Relaxed structures: R-3c InF3(01-12) on R-3 CaSnF6(01-12)

1 cell of InF3(01-12) on 1 of CaSnF6(01-12), with [2-1-10] along [2-1-10]; the film is strained by +2.5% and +1.8% in the plane and −0.4% along its normal. The learned potential PET-MAD placed the film on the substrate, for up to three pairs of terminations. DFT then relaxed up to 6 Å on each side of the interface, with the rest of the substrate held and the rest of the film rigid, and the same atoms of each slab alone.

The interface (5 Ca, 60 F, 10 In and 5 Sn atoms), relaxed in r2SCAN+rVV10:
80
Lattice="5.1763 0 0 0 5.8886 0 0 0 51.2" pbc="T T F"
F 3.514 5.85 6.55
F 1.031 0.696 7.731
F 1.763 3.859 7.668
Sn 2.648 5.557 8.238
Ca 0.065 2.577 8.354
F 3.439 1.381 8.894
F 4.184 4.454 8.86
F 1.885 5.275 10.049
F 0.814 2.3 10.406
F 4.377 0.304 11.588
F 3.591 3.021 11.596
Sn 0 2.008 12.181
Ca 2.588 4.952 12.181
F 1.595 0.998 12.771
F 0.801 3.715 12.777
F 4.382 1.703 13.966
F 3.382 4.588 14.259
F 1.787 2.576 15.448
F 0.993 5.292 15.454
Ca 0 1.338 16.044
Sn 2.588 4.283 16.044
F 3.389 0.101 16.639
F 4.183 3.274 16.633
F 1.794 3.978 17.829
F 0.794 0.974 18.121
F 3.581 1.678 19.317
F 4.375 4.851 19.311
Sn 0 0.669 19.906
Ca 2.588 3.614 19.906
F 0.806 2.367 20.498
F 1.584 5.543 20.493
F 4.384 0.383 21.685
F 3.304 3.288 22.016
F 1.743 1.296 23.256
F 0.934 3.963 23.275
Ca 5.125 0.042 23.791
Sn 2.553 2.994 23.815
F 4.148 1.994 24.367
F 3.34 4.695 24.389
F 1.815 2.688 25.662
F 0.756 5.603 25.788
F 3.508 0.673 27.086
F 4.165 3.612 27.093
In 2.557 2.431 27.645
In 5.151 5.383 27.639
F 0.918 1.288 28.185
F 1.589 4.177 28.2
F 4.378 5.131 29.546
F 3.339 2.17 29.551
F 1.604 0.141 30.893
F 0.927 3.087 30.901
In 2.562 1.915 31.45
In 5.146 4.861 31.452
F 4.204 0.753 32.018
F 3.509 3.69 32.016
F 1.756 1.592 33.33
F 0.789 4.537 33.33
F 4.204 2.443 34.644
F 3.51 5.395 34.639
In 2.563 1.278 35.218
In 5.149 4.219 35.213
F 0.921 0.105 35.787
F 1.616 3.056 35.79
F 3.378 0.952 37.101
F 4.344 3.896 37.101
F 0.922 1.81 38.41
F 1.616 4.747 38.415
In 2.56 0.634 38.984
In 5.152 3.582 38.989
F 4.182 5.351 39.547
F 3.517 2.403 39.556
F 1.673 0.409 40.83
F 0.682 3.327 40.952
F 3.608 4.387 42.211
F 4.219 1.266 42.284
In 2.541 0.168 42.673
In 5.157 3.094 42.92
F 1.639 1.857 43.369
F 1.091 4.848 43.434
F 4.223 2.985 44.627

The strained slab of R-3c InF3(01-12) alone (30 F and 10 In atoms), relaxed in r2SCAN+rVV10:
40
Lattice="5.1763 0 0 0 5.8886 0 0 0 32" pbc="T T F"
F 1.018 1.059 6.886
F 3.515 0.786 7.482
F 3.829 3.769 7.653
F 1.296 4.099 8.097
In 2.3 2.309 8.152
In 5.081 5.585 8.157
F 0.905 1.196 9.299
F 3.275 2.205 9.997
F 4.373 5.097 10.041
F 0.946 3.116 11.365
F 1.683 0.056 11.517
In 2.552 1.91 11.934
In 5.138 4.865 11.962
F 4.202 0.752 12.514
F 3.508 3.689 12.512
F 1.754 1.592 13.826
F 0.788 4.536 13.826
F 4.203 2.443 15.139
F 3.509 5.395 15.134
In 2.562 1.278 15.714
In 5.147 4.219 15.709
F 0.919 0.104 16.283
F 1.614 3.056 16.286
F 3.376 0.952 17.597
F 4.342 3.895 17.597
F 0.92 1.81 18.906
F 1.615 4.747 18.911
In 2.559 0.634 19.48
In 5.15 3.581 19.485
F 4.181 5.351 20.043
F 3.516 2.402 20.051
F 1.671 0.409 21.326
F 0.681 3.327 21.448
F 3.607 4.387 22.707
F 4.217 1.266 22.78
In 2.54 0.168 23.169
In 5.155 3.094 23.416
F 1.638 1.857 23.865
F 1.09 4.847 23.93
F 4.222 2.985 25.122
